Relaxed structures: Fd-3m C(100) on Fd-3m Si(100)

5 cells of C(100) on 2 of Si(100), with [031] along [001]; the film is strained by −3.5% and −3.5% in the plane and +0.8% along its normal. The learned potential PET-MAD placed the film on the substrate, for up to three pairs of terminations. DFT then relaxed up to 6 Å on each side of the interface, with the rest of the substrate held and the rest of the film rigid, and the same atoms of each slab alone.

The interface (C80H14Si34), relaxed in r2SCAN+rVV10:
128
Lattice="3.8403 3.8403 0 -3.8403 3.8403 0 0 0 51.84" pbc="T T F"
H -1.918 5.5 6.628
H 1.923 5.5 6.628
H -1.926 3.691 7.778
H 1.915 3.691 7.778
Si -1.92 2.223 8.002
Si 1.92 2.223 8.002
Si -0.001 1.895 9.293
Si -0.001 5.736 9.293
Si 0 3.818 10.649
Si 0 7.658 10.649
Si -1.921 3.842 12.005
Si 1.92 3.842 12.005
Si -1.92 1.92 13.36
Si 1.92 1.92 13.36
Si 0 1.92 14.718
Si 0 5.76 14.718
Si 0 0 16.075
Si 0 3.84 16.075
Si -1.92 3.84 17.433
Si 1.92 3.84 17.433
Si -1.92 1.92 18.791
Si 1.92 1.92 18.791
Si 0 1.92 20.149
Si 0 5.76 20.149
Si 0 0 21.506
Si 0 3.84 21.506
Si -1.92 3.84 22.864
Si 1.92 3.84 22.864
Si -1.92 1.92 24.222
Si 1.92 1.92 24.222
Si 0 1.924 25.638
Si 0.006 5.761 25.56
Si -0.293 3.894 26.9
Si -3.78 3.786 27.001
Si 1.749 3.823 27.957
Si -2.584 3.745 29.214
Si 1.344 2.236 29.595
Si 2.089 5.463 29.574
C -0.229 1.98 30.765
C 0.166 7.235 30.901
C 2.444 2.851 30.96
C -0.594 4.424 31.005
C 0.925 4.932 30.952
C 0.109 0.828 31.714
C -0.582 3.124 31.704
C 1.688 3.892 31.788
C -1.297 5.451 31.812
C 0.839 6.194 31.789
C -1.777 2.762 32.607
C -2.526 5.038 32.614
C 0.562 3.462 32.691
C 2.818 4.338 32.682
C -0.22 5.828 32.776
C -2.151 3.901 33.534
C -1.391 1.622 33.561
C 0.926 2.335 33.567
C 0.167 4.649 33.596
C -0.622 6.996 33.595
C -0.232 1.98 34.464
C 2.072 2.749 34.475
C -3.3 3.526 34.465
C -1 4.276 34.463
C 1.312 5.054 34.476
C 0.154 0.829 35.365
C -0.614 3.133 35.365
C 1.691 3.901 35.365
C -1.382 5.437 35.365
C 0.923 6.205 35.365
C -1.766 2.749 36.261
C 0.538 3.517 36.261
C 2.843 4.285 36.261
C -2.534 5.053 36.261
C -0.23 5.821 36.261
C -1.382 1.597 37.158
C 0.923 2.365 37.158
C -2.15 3.901 37.158
C 0.154 4.669 37.158
C -0.614 6.973 37.158
C -0.23 1.981 38.054
C 2.075 2.749 38.054
C -3.302 3.517 38.054
C -0.998 4.285 38.054
C 1.307 5.053 38.054
C 0.154 0.829 38.95
C -0.614 3.133 38.95
C 1.691 3.901 38.95
C -1.382 5.437 38.95
C 0.923 6.205 38.95
C -1.766 2.749 39.847
C 0.538 3.517 39.847
C 2.843 4.285 39.847
C -2.534 5.053 39.847
C -0.23 5.821 39.847
C -1.382 1.597 40.739
C 0.922 2.365 40.739
C -2.15 3.901 40.739
C 0.154 4.669 40.739
C -0.614 6.973 40.739
C -0.23 1.981 41.635
C 2.074 2.749 41.635
C -3.303 3.517 41.635
C -0.998 4.285 41.635
C 1.306 5.053 41.635
C 0.152 0.829 42.525
C -0.616 3.133 42.525
C 1.688 3.901 42.525
C -1.384 5.437 42.525
C 0.92 6.205 42.525
C -1.769 2.749 43.429
C 0.535 3.517 43.429
C 2.839 4.285 43.429
C -2.537 5.053 43.429
C -0.233 5.821 43.429
C -1.248 1.643 44.273
C 1.056 2.411 44.273
C -2.017 3.947 44.273
C 0.288 4.715 44.273
C -0.48 7.019 44.273
H -0.287 1.96 44.505
H 2.017 2.728 44.505
H -3.359 3.496 44.505
H -1.055 4.264 44.505
H 1.249 5.032 44.505
H 0.728 2.308 45.312
H 3.033 3.076 45.312
H -2.344 3.844 45.312
H -0.04 4.612 45.312
H 2.264 5.38 45.312
